Relaxed structures from a DFT study of N2O adsorbed on Si(100)-(2×1), with one OH and one H on each dimer, and every OH on the same side of the row

They can include metastable forms and reference structures, such as a clean host or a free molecule. Learned potentials proposed many of the starting structures, and made any amorphous part.

A slab (H24N2O5Si56), relaxed in r2SCAN+rVV10 with the first 32 atoms held:
87
Lattice="10.8715 0 0 0 10.8715 0 0 0 28" pbc="T T F"
H 0.806 0.806 5.006
H 6.239 0.804 5
H 1.912 1.912 5.006
H 7.35 1.914 5
H 3.524 3.524 5.006
H 8.957 3.522 5
H 4.63 4.63 5.006
H 10.068 4.632 5
H 0.804 6.239 5
H 6.242 6.242 5.006
H 7.348 7.348 5.006
H 1.914 7.35 5
H 3.522 8.957 5
H 8.959 8.959 5.006
H 4.632 10.068 5
H 10.066 10.066 5.006
Si 0 0 5.928
Si 5.436 0 5.928
Si 2.718 2.718 5.928
Si 8.154 2.718 5.928
Si 0 5.436 5.928
Si 5.436 5.436 5.928
Si 2.718 8.154 5.928
Si 8.154 8.154 5.928
Si 4.077 1.359 7.287
Si 9.513 1.359 7.287
Si 1.359 4.077 7.287
Si 6.795 4.077 7.287
Si 4.077 6.795 7.287
Si 9.513 6.795 7.287
Si 1.359 9.513 7.287
Si 6.795 9.513 7.287
Si 8.132 0.024 8.643
Si 5.459 2.704 8.644
Si 10.848 2.74 8.644
Si 8.171 5.411 8.643
Si 2.697 5.46 8.645
Si 0.029 8.134 8.642
Si 5.412 8.175 8.644
Si 2.736 10.845 8.643
Si 1.353 1.352 9.921
Si 4.081 4.087 9.928
Si 6.784 6.786 9.923
Si 9.521 9.517 9.916
Si 6.797 1.366 10.076
Si 9.509 4.075 10.079
Si 1.366 6.799 10.082
Si 4.071 9.507 10.081
Si 2.736 2.697 11.223
Si 8.179 8.129 11.211
Si 5.429 5.442 11.274
Si 0 10.868 11.258
Si 5.438 0 11.459
Si 8.154 2.718 11.486
Si 0.006 5.432 11.465
Si 2.726 8.146 11.499
Si 4.018 1.42 12.723
Si 1.442 3.993 12.681
Si 6.726 4.144 12.741
Si 9.452 6.854 12.721
Si 6.878 9.425 12.657
Si 1.292 9.578 12.739
Si 9.576 1.29 12.751
Si 4.143 6.728 12.792
Si 2.215 0.512 13.932
Si 0.509 2.232 13.941
Si 4.934 3.208 13.949
Si 7.661 5.939 13.943
Si 10.361 8.653 13.937
Si 8.627 10.342 13.926
Si 3.2 4.895 13.966
Si 5.975 7.678 13.95
H 2.581 0.172 15.342
H 5.296 2.83 15.348
H 8.037 5.583 15.345
H 10.701 8.288 15.346
O 8.011 10.642 15.45
O 0.047 2.669 15.478
O 2.674 5.154 15.52
O 5.604 8.207 15.485
H 2.642 6.068 15.825
H 6.191 8.898 15.817
H 0.616 3.319 15.905
H 8.535 0.334 16.027
N 2.66 8.043 16.316
N 3.262 8.823 16.861
O 3.876 9.645 17.428

A slab (H24N2O5Si56), relaxed in r2SCAN+rVV10 with the first 32 atoms held:
87
Lattice="10.8715 0 0 0 10.8715 0 0 0 28" pbc="T T F"
H 0.806 0.806 5.006
H 6.239 0.804 5
H 1.912 1.912 5.006
H 7.35 1.914 5
H 3.524 3.524 5.006
H 8.957 3.522 5
H 4.63 4.63 5.006
H 10.068 4.632 5
H 0.804 6.239 5
H 6.242 6.242 5.006
H 7.348 7.348 5.006
H 1.914 7.35 5
H 3.522 8.957 5
H 8.959 8.959 5.006
H 4.632 10.068 5
H 10.066 10.066 5.006
Si 0 0 5.928
Si 5.436 0 5.928
Si 2.718 2.718 5.928
Si 8.154 2.718 5.928
Si 0 5.436 5.928
Si 5.436 5.436 5.928
Si 2.718 8.154 5.928
Si 8.154 8.154 5.928
Si 4.077 1.359 7.287
Si 9.513 1.359 7.287
Si 1.359 4.077 7.287
Si 6.795 4.077 7.287
Si 4.077 6.795 7.287
Si 9.513 6.795 7.287
Si 1.359 9.513 7.287
Si 6.795 9.513 7.287
Si 8.132 0.024 8.643
Si 5.458 2.703 8.644
Si 10.848 2.74 8.644
Si 8.172 5.411 8.643
Si 2.697 5.46 8.645
Si 0.028 8.133 8.642
Si 5.412 8.176 8.644
Si 2.736 10.846 8.644
Si 1.353 1.353 9.922
Si 4.08 4.086 9.928
Si 6.785 6.787 9.922
Si 9.52 9.517 9.916
Si 6.797 1.365 10.076
Si 9.51 4.076 10.079
Si 1.365 6.799 10.082
Si 4.072 9.508 10.081
Si 2.734 2.699 11.226
Si 8.177 8.131 11.215
Si 5.432 5.441 11.269
Si 0.001 10.866 11.256
Si 5.437 0 11.461
Si 8.155 2.718 11.483
Si 0.007 5.432 11.467
Si 2.725 8.148 11.497
Si 9.576 1.288 12.745
Si 4.017 1.421 12.724
Si 1.44 3.994 12.69
Si 6.727 4.144 12.738
Si 9.452 6.855 12.721
Si 6.875 9.427 12.665
Si 1.292 9.578 12.74
Si 4.144 6.728 12.781
Si 2.215 0.513 13.933
Si 0.505 2.228 13.941
Si 4.935 3.21 13.947
Si 7.661 5.939 13.942
Si 5.971 7.672 13.948
Si 10.361 8.655 13.936
Si 8.629 10.345 13.928
Si 3.205 4.901 13.963
H 2.581 0.176 15.343
H 5.298 2.833 15.346
H 8.036 5.582 15.343
H 10.699 8.288 15.345
O 0.027 2.651 15.477
O 2.683 5.189 15.515
O 5.58 8.182 15.486
O 8.026 10.656 15.453
H 2.754 6.096 15.831
H 6.18 8.846 15.847
H 0.587 3.296 15.921
H 8.55 0.36 16.017
O 2.641 8.105 16.007
N 3.192 8.777 16.811
N 3.702 9.425 17.572

A slab (H24N2O5Si56), relaxed in r2SCAN+rVV10 with the first 32 atoms held:
87
Lattice="10.8715 0 0 0 10.8715 0 0 0 28" pbc="T T F"
H 0.806 0.806 5.006
H 6.239 0.804 5
H 1.912 1.912 5.006
H 7.35 1.914 5
H 3.524 3.524 5.006
H 8.957 3.522 5
H 4.63 4.63 5.006
H 10.068 4.632 5
H 0.804 6.239 5
H 6.242 6.242 5.006
H 7.348 7.348 5.006
H 1.914 7.35 5
H 3.522 8.957 5
H 8.959 8.959 5.006
H 4.632 10.068 5
H 10.066 10.066 5.006
Si 0 0 5.928
Si 5.436 0 5.928
Si 2.718 2.718 5.928
Si 8.154 2.718 5.928
Si 0 5.436 5.928
Si 5.436 5.436 5.928
Si 2.718 8.154 5.928
Si 8.154 8.154 5.928
Si 4.077 1.359 7.287
Si 9.513 1.359 7.287
Si 1.359 4.077 7.287
Si 6.795 4.077 7.287
Si 4.077 6.795 7.287
Si 9.513 6.795 7.287
Si 1.359 9.513 7.287
Si 6.795 9.513 7.287
Si 8.132 0.023 8.642
Si 5.458 2.702 8.644
Si 10.849 2.74 8.642
Si 8.171 5.413 8.644
Si 2.696 5.46 8.645
Si 0.027 8.134 8.644
Si 5.411 8.175 8.644
Si 2.737 10.845 8.645
Si 1.353 1.354 9.92
Si 4.08 4.086 9.928
Si 6.784 6.788 9.925
Si 9.517 9.516 9.918
Si 6.795 1.362 10.075
Si 9.513 4.077 10.076
Si 1.369 6.802 10.083
Si 4.069 9.502 10.082
Si 2.732 2.7 11.226
Si 8.172 8.134 11.22
Si 5.428 5.442 11.271
Si 0.001 10.867 11.253
Si 8.159 2.716 11.475
Si 0.008 5.438 11.465
Si 2.725 8.146 11.508
Si 5.436 10.864 11.46
Si 9.575 1.288 12.74
Si 4.011 1.411 12.718
Si 1.433 3.994 12.69
Si 6.738 4.144 12.725
Si 9.454 6.859 12.72
Si 6.869 9.425 12.677
Si 1.288 9.584 12.741
Si 4.142 6.72 12.796
Si 2.211 0.515 13.941
Si 0.501 2.227 13.941
Si 4.954 3.194 13.924
Si 7.667 5.933 13.937
Si 10.356 8.661 13.937
Si 8.627 10.35 13.928
Si 3.214 4.866 13.955
Si 5.973 7.661 13.958
H 2.58 0.18 15.349
H 5.303 2.833 15.334
H 8.04 5.569 15.338
H 10.681 8.297 15.348
O 2.64 8.182 15.369
O 0.024 2.663 15.474
O 2.653 5.089 15.517
O 5.591 8.13 15.509
O 8.037 10.673 15.457
H 0.578 3.329 15.896
H 6.179 8.794 15.886
H 8.579 0.368 16.014
H 3.323 5.127 16.206
N 2.903 7.849 16.468
N 3.15 7.526 17.517

A slab (H24N2O5Si56), relaxed in r2SCAN+rVV10 with the first 32 atoms held:
87
Lattice="10.8715 0 0 0 10.8715 0 0 0 28" pbc="T T F"
H 0.806 0.806 5.006
H 6.239 0.804 5
H 1.912 1.912 5.006
H 7.35 1.914 5
H 3.524 3.524 5.006
H 8.957 3.522 5
H 4.63 4.63 5.006
H 10.068 4.632 5
H 0.804 6.239 5
H 6.242 6.242 5.006
H 7.348 7.348 5.006
H 1.914 7.35 5
H 3.522 8.957 5
H 8.959 8.959 5.006
H 4.632 10.068 5
H 10.066 10.066 5.006
Si 0 0 5.928
Si 5.436 0 5.928
Si 2.718 2.718 5.928
Si 8.154 2.718 5.928
Si 0 5.436 5.928
Si 5.436 5.436 5.928
Si 2.718 8.154 5.928
Si 8.154 8.154 5.928
Si 4.077 1.359 7.287
Si 9.513 1.359 7.287
Si 1.359 4.077 7.287
Si 6.795 4.077 7.287
Si 4.077 6.795 7.287
Si 9.513 6.795 7.287
Si 1.359 9.513 7.287
Si 6.795 9.513 7.287
Si 8.131 0.023 8.642
Si 5.451 2.699 8.646
Si 10.859 2.737 8.645
Si 8.17 5.419 8.642
Si 2.694 5.459 8.646
Si 0.022 8.128 8.641
Si 5.417 8.168 8.645
Si 2.739 10.861 8.643
Si 1.376 1.375 9.943
Si 4.067 4.075 9.932
Si 6.786 6.783 9.94
Si 9.51 9.507 9.915
Si 6.792 1.36 10.073
Si 9.517 4.083 10.06
Si 1.355 6.793 10.081
Si 4.077 9.514 10.06
Si 8.159 8.146 11.245
Si 0.017 10.853 11.223
Si 2.728 2.737 11.294
Si 5.433 5.406 11.266
Si 8.169 2.719 11.449
Si 10.859 5.432 11.475
Si 2.722 8.165 11.458
Si 5.439 10.858 11.461
Si 9.584 1.271 12.679
Si 4.024 1.397 12.732
Si 6.765 4.131 12.73
Si 4.146 6.746 12.704
Si 9.444 6.865 12.733
Si 6.867 9.441 12.725
Si 1.293 9.575 12.724
Si 1.383 4.013 12.764
Si 2.212 0.497 13.939
Si 0.465 2.177 13.95
Si 7.651 5.947 13.948
Si 5.927 7.654 13.944
Si 10.37 8.659 13.938
Si 8.659 10.375 13.933
Si 5.181 2.98 14.035
Si 2.985 5.183 14.026
O 4.081 4.088 14.593
H 5.803 2.354 15.235
H 2.564 0.127 15.345
O 2.243 5.888 15.315
H 10.732 8.306 15.344
H 8.015 5.584 15.351
O 10.731 2.46 15.475
O 5.368 8.048 15.464
O 8.173 10.809 15.464
H 2.732 6.59 15.757
H 8.714 0.615 15.885
H 5.921 8.647 15.976
H 0.474 2.852 16.105
N 2.431 3.138 17.197
N 3.394 3.248 17.699

A slab (H24N2O5Si56), relaxed in r2SCAN+rVV10 with the first 32 atoms held:
87
Lattice="10.8715 0 0 0 10.8715 0 0 0 28" pbc="T T F"
H 0.806 0.806 5.006
H 6.239 0.804 5
H 1.912 1.912 5.006
H 7.35 1.914 5
H 3.524 3.524 5.006
H 8.957 3.522 5
H 4.63 4.63 5.006
H 10.068 4.632 5
H 0.804 6.239 5
H 6.242 6.242 5.006
H 7.348 7.348 5.006
H 1.914 7.35 5
H 3.522 8.957 5
H 8.959 8.959 5.006
H 4.632 10.068 5
H 10.066 10.066 5.006
Si 0 0 5.928
Si 5.436 0 5.928
Si 2.718 2.718 5.928
Si 8.154 2.718 5.928
Si 0 5.436 5.928
Si 5.436 5.436 5.928
Si 2.718 8.154 5.928
Si 8.154 8.154 5.928
Si 4.077 1.359 7.287
Si 9.513 1.359 7.287
Si 1.359 4.077 7.287
Si 6.795 4.077 7.287
Si 4.077 6.795 7.287
Si 9.513 6.795 7.287
Si 1.359 9.513 7.287
Si 6.795 9.513 7.287
Si 8.131 0.023 8.642
Si 5.451 2.699 8.645
Si 10.859 2.738 8.645
Si 8.17 5.419 8.642
Si 2.694 5.459 8.646
Si 0.022 8.128 8.641
Si 5.417 8.168 8.644
Si 2.738 10.861 8.643
Si 1.376 1.375 9.944
Si 4.068 4.075 9.932
Si 6.787 6.783 9.94
Si 9.51 9.507 9.914
Si 6.792 1.361 10.073
Si 9.517 4.083 10.06
Si 1.355 6.793 10.082
Si 4.077 9.515 10.06
Si 8.159 8.146 11.245
Si 0.017 10.853 11.223
Si 2.728 2.738 11.294
Si 5.433 5.406 11.265
Si 8.17 2.72 11.448
Si 10.859 5.433 11.476
Si 2.722 8.165 11.457
Si 5.438 10.859 11.46
Si 9.584 1.271 12.679
Si 4.024 1.399 12.732
Si 6.766 4.132 12.73
Si 4.146 6.747 12.703
Si 9.444 6.866 12.734
Si 6.866 9.441 12.723
Si 1.293 9.576 12.724
Si 1.382 4.013 12.765
Si 2.212 0.496 13.939
Si 0.465 2.176 13.95
Si 7.651 5.949 13.949
Si 5.926 7.655 13.943
Si 10.37 8.662 13.939
Si 8.657 10.377 13.933
Si 5.181 2.982 14.035
Si 2.986 5.185 14.026
O 4.083 4.091 14.592
H 5.801 2.357 15.238
H 2.566 0.125 15.345
O 2.247 5.892 15.316
H 10.731 8.309 15.345
H 8.014 5.587 15.352
O 10.73 2.456 15.475
O 5.366 8.049 15.463
O 8.168 10.812 15.463
H 2.737 6.596 15.753
H 8.704 0.622 15.883
H 5.92 8.645 15.976
H 0.471 2.849 16.105
N 2.436 3.108 17.176
N 3.401 3.212 17.676
